Relaxed surfaces of ThPb2S4 (I-42d)

Miller indices refer to the conventional cell with roughly a = 8.8 Å, c = 8.8 Å. A slab's termination, or an adsorbate's site, needn't be the most stable one. Unless it was free, the lattice is the bulk crystal's, which may come from another functional.

A (101) slab (16 Pb, 32 S and 8 Th atoms), relaxed in r2SCAN with the first 18 atoms held:
56
Lattice="7.6013 0 0 2.4455 14.3016 0 0 0 28.0588" pbc="T T F"
S 7.218 2.25 12.377
S 5.916 5.82 12.369
S 4.64 9.401 12.377
S 3.338 12.971 12.369
Pb 2.392 0.99 13.288
Pb 7.415 8.141 13.288
S 3.225 3.778 13.383
S 8.249 10.929 13.383
Pb 3.614 6.867 14.029
Pb 8.638 14.018 14.029
S 8.441 5.453 14.676
S 5.863 12.604 14.676
Pb 6.101 3.724 14.771
Pb 3.523 10.875 14.771
S 0.626 1.541 15.682
S 4.427 1.526 15.69
S 1.849 8.677 15.69
S 5.65 8.692 15.682
Pb 0.774 3.308 7.945
S 6.272 1.697 8.391
S 3.514 8.963 8.612
Pb 1.377 7.391 8.748
Pb 6.315 14.222 8.737
S 3.166 5.197 9.446
S 8.188 12.27 9.416
S 4.369 12.48 9.393
S 7.029 5.082 9.467
S 1.958 2.054 10.025
S 7.064 9.084 10.232
Th 7.47 0.084 10.275
Th 4.84 7.369 10.323
Pb 5.024 3.326 10.644
Pb 2.325 10.441 10.801
S 4.602 0.108 11.518
Th 6.183 11.658 11.518
S 2.084 7.256 11.635
Th 1.162 4.566 11.691
Th 2.277 3.781 16.402
S 4.561 5.474 16.518
Th 7.247 10.914 16.513
S 9.505 12.705 16.467
Pb 4.874 14.018 17.288
Pb 7.385 7.033 17.423
Th 6.2 0.958 17.728
Th 3.567 8.26 17.782
S 4.546 10.88 17.836
S 7.243 3.624 18.047
S 3.363 2.299 18.587
S 2.165 5.844 18.643
S 7.161 13.022 18.589
S 8.605 9.473 18.67
Pb 4.714 4.997 19.334
Pb 2.211 11.843 19.252
S 5.542 7.536 19.506
S 0.414 0.4 19.672
Pb 1.236 2.913 20.116

A (110) slab (8 Pb, 16 S and 4 Th atoms), relaxed in r2SCAN with the first 12 atoms held:
28
Lattice="7.6013 0 0 -2.4455 7.1972 0 0 0 29.5903" pbc="T T F"
Pb 1.368 5.827 12.442
S 0.25 3.017 12.511
Th 0 0 13.25
S 2.776 1.208 13.989
Pb 5.077 3.17 14.058
S -0.759 5.515 14.787
S 3.042 5.515 14.804
Pb 1.277 3.17 15.532
S 6.576 1.208 15.601
Th 3.801 0 16.34
S 4.051 3.017 17.079
Pb 5.168 5.827 17.148
S 4.521 2.566 8.585
S 0.472 2.573 8.804
Pb 6.286 0.552 8.883
Th 6.183 3.74 10.419
Pb 2.53 2.081 10.568
S -0.928 6.549 10.802
S 5.528 0.99 11.513
S 4.041 4.745 11.779
S 0.24 4.745 17.811
S 1.728 0.99 18.077
S 2.872 6.549 18.788
Pb 6.33 2.081 19.022
Th 2.383 3.74 19.172
Pb 2.485 0.552 20.708
S 4.273 2.573 20.786
S 0.721 2.566 21.005

A (101) slab (8 Pb, 16 S and 4 Th atoms), relaxed in r2SCAN with the first 11 atoms held:
28
Lattice="7.6013 0 0 2.5779 7.1508 0 0 0 27.4123" pbc="T T F"
S 9.134 4.436 11.558
Th 3.668 2.577 11.697
S 1.554 0.388 12.369
S 5.355 0.403 12.377
Pb 7.481 2.586 13.288
S 5.141 4.315 13.383
Pb 2.367 5.729 14.029
S 2.756 2.64 14.676
Pb 6.167 7.002 14.771
S 6.364 1.112 15.682
S 7.667 4.682 15.69
Pb 4.788 1.854 7.926
S 8.305 6.54 8.23
Pb 8.885 3.74 8.845
S 2.555 1.266 9.379
S 3.864 4.754 9.417
S 6.361 2.521 10.032
Th 9.961 7.022 10.317
Pb 6.045 5.655 11.088
S 3.85 5.939 16.373
Th 4.737 3.268 16.789
Pb 0.893 2.134 17.523
S 3.881 0.695 17.808
Th 8.69 6.068 17.796
S 6.657 4.076 18.668
S 2.84 3.999 18.788
S 7.461 0.543 19.508
Pb 4.622 6.085 19.503

A (112) slab (12 Pb, 24 S and 6 Th atoms), relaxed in r2SCAN with the first 22 atoms held:
42
Lattice="7.6013 0 0 0 12.3587 0 0 0 27.6686" pbc="T T F"
S 1.981 4.626 11.409
S 5.782 4.643 11.409
Pb 7.456 2.282 11.72
Pb 3.656 6.987 11.72
S 2.195 0.739 12.509
S 5.996 8.53 12.509
Pb 1.169 10.077 12.661
Pb 4.97 11.551 12.661
Th 3.668 3.09 13.09
Th 7.469 6.179 13.09
S 5.803 1.553 14.146
S 2.003 7.716 14.146
S 0.892 3.829 14.298
S 4.693 5.44 14.298
S 3.204 10.822 15.007
S 7.005 10.805 15.007
Pb 1.078 0.808 15.319
Pb 4.878 8.461 15.319
S 3.418 2.351 16.107
S 7.218 6.918 16.107
Pb 6.192 3.898 16.26
Pb 2.392 5.371 16.26
S 0.581 10.642 7.947
S 4.336 10.952 7.902
Pb 2.64 8.781 8.167
Pb 6.379 0.717 8.355
S 5.027 7.126 8.758
S 0.999 2.142 8.953
Pb 7.191 5.419 9.221
Th 6.19 9.399 9.599
Th 2.397 12.298 9.64
S 0.694 7.62 10.39
S 4.573 1.481 10.485
S 3.369 9.842 10.765
S 7.231 11.715 10.826
Th 1.141 9.359 16.641
Th 4.974 12.345 16.65
S 6.977 1.532 17.545
S 3.1 7.735 17.711
S 6.245 10.13 18.015
S 2.644 11.349 18.198
Pb 4.103 9.526 19.459

A (001) slab (12 Pb, 24 S and 6 Th atoms), relaxed in r2SCAN with the first 16 atoms held:
42
Lattice="8.7389 0 0 0 8.7389 0 0 0 28.9001" pbc="T T F"
Pb 1.042 2.185 12.237
Pb 7.697 6.554 12.237
S 7.118 0.576 12.958
S 1.621 8.163 12.958
Th 4.369 0 13.343
S 3.794 2.749 13.728
S 4.945 5.99 13.728
Pb 6.554 3.328 14.45
Pb 2.185 5.411 14.45
S 0.576 2.749 15.172
S 8.163 5.99 15.172
Th 0 0 15.557
S 5.99 0.576 15.942
S 2.749 8.163 15.942
Pb 3.328 2.185 16.663
Pb 5.411 6.554 16.663
Pb 5.21 6.323 8.012
S 6.171 3.938 8.477
S 2.794 4.993 8.531
Th 0.134 4.414 9.302
S 8.153 7.046 9.272
S 0.627 1.737 9.375
Pb 2.095 7.889 10.033
Pb 6.785 0.906 10.057
S 4.946 6.96 10.68
S 3.893 1.451 10.806
Th 4.359 4.205 10.95
S 7.12 3.768 11.567
S 1.664 4.922 11.608
S 5.989 3.768 17.333
S 2.705 4.922 17.293
Th 0.01 4.205 17.95
S 0.476 1.451 18.094
S 8.162 6.96 18.22
Pb 6.323 0.906 18.843
Pb 2.275 7.889 18.867
S 3.743 1.737 19.525
Th 4.236 4.414 19.598
S 4.956 7.046 19.628
S 6.937 3.938 20.423
S 1.576 4.993 20.369
Pb 7.898 6.323 20.888
